Relaxed crystal structures

ScCuSb (F-43m), relaxed in r2SCAN:
{"group": "F-43m", "cell": {"a": 6.195}, "sites": [["Sc", "4a", 0, 0, 0], ["Sb", "4b", 0.5, 0.5, 0.5], ["Cu", "4c", 0.25, 0.25, 0.25]]}

ZrCuSb (F-43m), relaxed in r2SCAN:
{"group": "F-43m", "cell": {"a": 6.229}, "sites": [["Zr", "4a", 0, 0, 0], ["Sb", "4b", 0.5, 0.5, 0.5], ["Cu", "4c", 0.25, 0.25, 0.25]]}

LaCuSb (P63/mmc), relaxed in r2SCAN:
{"group": "P6_3/mmc", "cell": {"a": 4.494, "c": 17.05}, "sites": [["La", "2a", 0, 0, 0], ["La", "2b", 0, 0, 0.25], ["Cu", "4f", "1/3", "2/3", 0.1628], ["Sb", "4f", "1/3", "2/3", 0.6184]]}

YCuSb (P63/mmc), relaxed in r2SCAN:
{"group": "P6_3/mmc", "cell": {"a": 4.35, "c": 16.108}, "sites": [["Y", "2a", 0, 0, 0], ["Y", "2b", 0, 0, 0.25], ["Cu", "4f", "1/3", "2/3", 0.1666], ["Sb", "4f", "1/3", "2/3", 0.6163]]}

ScCuSb (P-6m2), relaxed in r2SCAN:
{"group": "P-6m2", "cell": {"a": 4.2, "c": 7.88}, "sites": [["Sc", "1a", 0, 0, 0], ["Sc", "1b", 0, 0, 0.5], ["Cu", "2h", "1/3", "2/3", 0.3373], ["Sb", "2i", "2/3", "1/3", 0.2345]]}

ScCuSb (P-6m2), relaxed in r2SCAN:
{"group": "P-6m2", "cell": {"a": 4.216, "c": 23.147}, "sites": [["Sc", "1a", 0, 0, 0], ["Sc", "2g", 0, 0, 0.1698], ["Sc", "2g", 0, 0, 0.3347], ["Sc", "1b", 0, 0, 0.5], ["Cu", "2h", "1/3", "2/3", 0.1136], ["Cu", "2h", "1/3", "2/3", 0.2228], ["Cu", "2i", "2/3", "1/3", 0.4461], ["Sb", "2i", "2/3", "1/3", 0.0795], ["Sb", "2i", "2/3", "1/3", 0.2597], ["Sb", "2h", "1/3", "2/3", 0.4095]]}

ScCuSb (R3m), relaxed in r2SCAN:
{"group": "R3m", "cell": {"a": 4.204, "c": 23.47}, "sites": [["Sc", "3a", 0, 0, 0], ["Sc", "3a", 0, 0, 0.8368], ["Cu", "3a", 0, 0, 0.1191], ["Cu", "3a", 0, 0, 0.2247], ["Sb", "3a", 0, 0, 0.412], ["Sb", "3a", 0, 0, 0.5947]]}

ScCuSb (P3m1), relaxed in r2SCAN:
{"group": "P3m1", "cell": {"a": 4.287, "c": 10.995}, "sites": [["Sc", "1a", 0, 0, 0], ["Sc", "1a", 0, 0, 0.3352], ["Sc", "1a", 0, 0, 0.6651], ["Cu", "1b", "1/3", "2/3", 0.1106], ["Cu", "1b", "1/3", "2/3", 0.8838], ["Cu", "1c", "2/3", "1/3", 0.557], ["Sb", "1c", "2/3", "1/3", 0.1833], ["Sb", "1c", "2/3", "1/3", 0.8173], ["Sb", "1b", "1/3", "2/3", 0.4948]]}

CeCuSb (P63/mmc), relaxed in r2SCAN:
{"group": "P6_3/mmc", "cell": {"a": 4.466, "c": 16.741}, "sites": [["Ce", "2a", 0, 0, 0], ["Ce", "2b", 0, 0, 0.25], ["Cu", "4f", "1/3", "2/3", 0.1659], ["Sb", "4f", "1/3", "2/3", 0.6191]]}

YCuSb (R3m), relaxed in r2SCAN:
{"group": "R3m", "cell": {"a": 4.349, "c": 60.736}, "sites": [["Y", "3a", 0, 0, 0], ["Y", "3a", 0, 0, 0.0668], ["Y", "3a", 0, 0, 0.133], ["Y", "3a", 0, 0, 0.1989], ["Y", "3a", 0, 0, 0.2653], ["Cu", "3a", 0, 0, 0.3561], ["Cu", "3a", 0, 0, 0.7778], ["Cu", "3a", 0, 0, 0.8227], ["Cu", "3a", 0, 0, 0.5644], ["Cu", "3a", 0, 0, 0.3132], ["Sb", "3a", 0, 0, 0.7029], ["Sb", "3a", 0, 0, 0.4312], ["Sb", "3a", 0, 0, 0.5017], ["Sb", "3a", 0, 0, 0.8991], ["Sb", "3a", 0, 0, 0.6309]]}

YCuSb (P-6m2), relaxed in r2SCAN:
{"group": "P-6m2", "cell": {"a": 4.357, "c": 28.029}, "sites": [["Y", "1a", 0, 0, 0], ["Y", "2g", 0, 0, 0.1435], ["Y", "2g", 0, 0, 0.2864], ["Y", "2g", 0, 0, 0.4286], ["Cu", "1d", "1/3", "2/3", 0.5], ["Cu", "2h", "1/3", "2/3", 0.0478], ["Cu", "2i", "2/3", "1/3", 0.2391], ["Cu", "2i", "2/3", "1/3", 0.3359], ["Sb", "1f", "2/3", "1/3", 0.5], ["Sb", "2h", "1/3", "2/3", 0.2102], ["Sb", "2h", "1/3", "2/3", 0.3625], ["Sb", "2i", "2/3", "1/3", 0.0768]]}

ScCuSb (P63mc), relaxed in PBEsol:
{"group": "P6_3mc", "cell": {"a": 4.215, "c": 22.978}, "sites": [["Sc", "2a", 0, 0, 0], ["Sc", "2b", "1/3", "2/3", 0.1709], ["Sc", "2b", "1/3", "2/3", 0.828], ["Cu", "2b", "1/3", "2/3", 0.0518], ["Cu", "2b", "1/3", "2/3", 0.2891], ["Cu", "2b", "1/3", "2/3", 0.946], ["Sb", "2b", "1/3", "2/3", 0.5925], ["Sb", "2a", 0, 0, 0.2468], ["Sb", "2b", "1/3", "2/3", 0.4077]]}

ScCuSb (R3m), relaxed in r2SCAN:
{"group": "R3m", "cell": {"a": 4.222, "c": 59.004}, "sites": [["Sc", "3a", 0, 0, 0], ["Sc", "3a", 0, 0, 0.4007], ["Sc", "3a", 0, 0, 0.8017], ["Sc", "3a", 0, 0, 0.5362], ["Sc", "3a", 0, 0, 0.2655], ["Cu", "3a", 0, 0, 0.3538], ["Cu", "3a", 0, 0, 0.4476], ["Cu", "3a", 0, 0, 0.4892], ["Cu", "3a", 0, 0, 0.5829], ["Cu", "3a", 0, 0, 0.3121], ["Sb", "3a", 0, 0, 0.7034], ["Sb", "3a", 0, 0, 0.098], ["Sb", "3a", 0, 0, 0.172], ["Sb", "3a", 0, 0, 0.8999], ["Sb", "3a", 0, 0, 0.6301]]}
